Relaxed surfaces of ThUGa6 (Fm-3m)

Miller indices refer to the conventional cell with roughly a = 8.7 Å. A slab's termination, or an adsorbate's site, needn't be the most stable one. Unless it was free, the lattice is the bulk crystal's, which may come from another functional.

A (111) slab (12 Ga, 2 Th and 2 U atoms, net moment 5.6 μB), relaxed in RPBE with the first 8 atoms held:
16
Lattice="6.2091 0 0 -3.1045 5.3772 0 0 0 23.2245" pbc="T T F"
Ga 1.687 0.974 6.537
Ga 4.522 0.974 6.537
Ga 3.105 3.429 6.537
U 0 3.585 6.683
Th 0 0 9.095
Ga 3.105 0 9.095
Ga -1.552 2.689 9.095
Ga 1.552 2.689 9.095
Ga 0 1.789 11.625
U 3.105 1.792 11.647
Ga -1.555 4.483 11.625
Ga 1.555 4.483 11.625
Ga 1.41 0.814 14.093
Ga 4.799 0.814 14.093
Th 0 3.585 14.118
Ga 3.105 3.749 14.093

A (111) slab (12 Ga, 2 Th and 2 U atoms, net moment 5.5 μB), relaxed in RPBE with the first 8 atoms held:
16
Lattice="6.2091 0 0 -3.1045 5.3772 0 0 0 23.2245" pbc="T T F"
Ga 1.414 0.816 6.633
Ga 4.795 0.816 6.633
Th 0 3.585 6.597
Ga 3.105 3.745 6.633
Ga 0 1.792 9.095
U 3.105 1.792 9.095
Ga -1.552 4.481 9.095
Ga 1.552 4.481 9.095
Ga 3.105 0.041 11.611
Ga 1.588 2.668 11.611
Ga 4.621 2.668 11.611
Th 0 0 11.677
U 0 3.585 14.012
Ga 1.699 0.981 14.199
Ga 4.51 0.981 14.199
Ga 3.105 3.416 14.199

A (111) slab with H added as an adsorbate (12 Ga, 1 H, 2 Th and 2 U atoms, net moment 5.1 μB), relaxed in RPBE with the first 8 atoms held:
17
Lattice="6.2091 0 0 -3.1045 5.3772 0 0 0 23.2245" pbc="T T F"
Ga 1.687 0.974 6.537
Ga 4.522 0.974 6.537
Ga 3.105 3.429 6.537
U 0 3.585 6.683
Th 0 0 9.095
Ga 3.105 0 9.095
Ga -1.552 2.689 9.095
Ga 1.552 2.689 9.095
U 3.092 1.739 11.639
Ga 0.02 1.871 11.573
Ga -1.536 4.417 11.602
Ga 1.628 4.51 11.658
Ga 1.251 0.859 14.029
Ga 3.211 3.655 14.015
Ga 4.725 1.059 14.214
Th 0.064 3.733 14.16
H 1.067 5.367 15.461

A (111) slab with H added as an adsorbate (12 Ga, 1 H, 2 Th and 2 U atoms, net moment 5 μB), relaxed in RPBE with the first 8 atoms held:
17
Lattice="6.2091 0 0 -3.1045 5.3772 0 0 0 23.2245" pbc="T T F"
Ga 1.414 0.816 6.633
Ga 4.795 0.816 6.633
Th 0 3.585 6.597
Ga 3.105 3.745 6.633
Ga 0 1.792 9.095
U 3.105 1.792 9.095
Ga -1.552 4.481 9.095
Ga 1.552 4.481 9.095
Ga 1.505 2.699 11.536
Ga 4.555 2.603 11.647
Ga 0.042 5.376 11.587
Th -3.049 5.359 11.671
U -0.115 3.569 14.04
Ga 4.488 0.825 14.152
Ga 1.721 1.09 14.165
Ga 2.982 3.52 14.269
H -1.906 3.599 15.4

A (111) slab with H added as an adsorbate (12 Ga, 1 H, 2 Th and 2 U atoms, net moment 5.1 μB), relaxed in RPBE with the first 8 atoms held:
17
Lattice="6.2091 0 0 -3.1045 5.3772 0 0 0 23.2245" pbc="T T F"
Ga 1.687 0.974 6.537
Ga 4.522 0.974 6.537
Ga 3.105 3.429 6.537
U 0 3.585 6.683
Th 0 0 9.095
Ga 3.105 0 9.095
Ga -1.552 2.689 9.095
Ga 1.552 2.689 9.095
Ga 0 1.838 11.578
U 3.105 1.785 11.617
Ga -1.566 4.489 11.654
Ga 1.566 4.489 11.654
Ga 3.105 3.679 14.081
Ga 1.429 0.796 14.187
Ga 4.78 0.796 14.187
Th 0 3.567 14.158
H 3.105 0.232 15.179
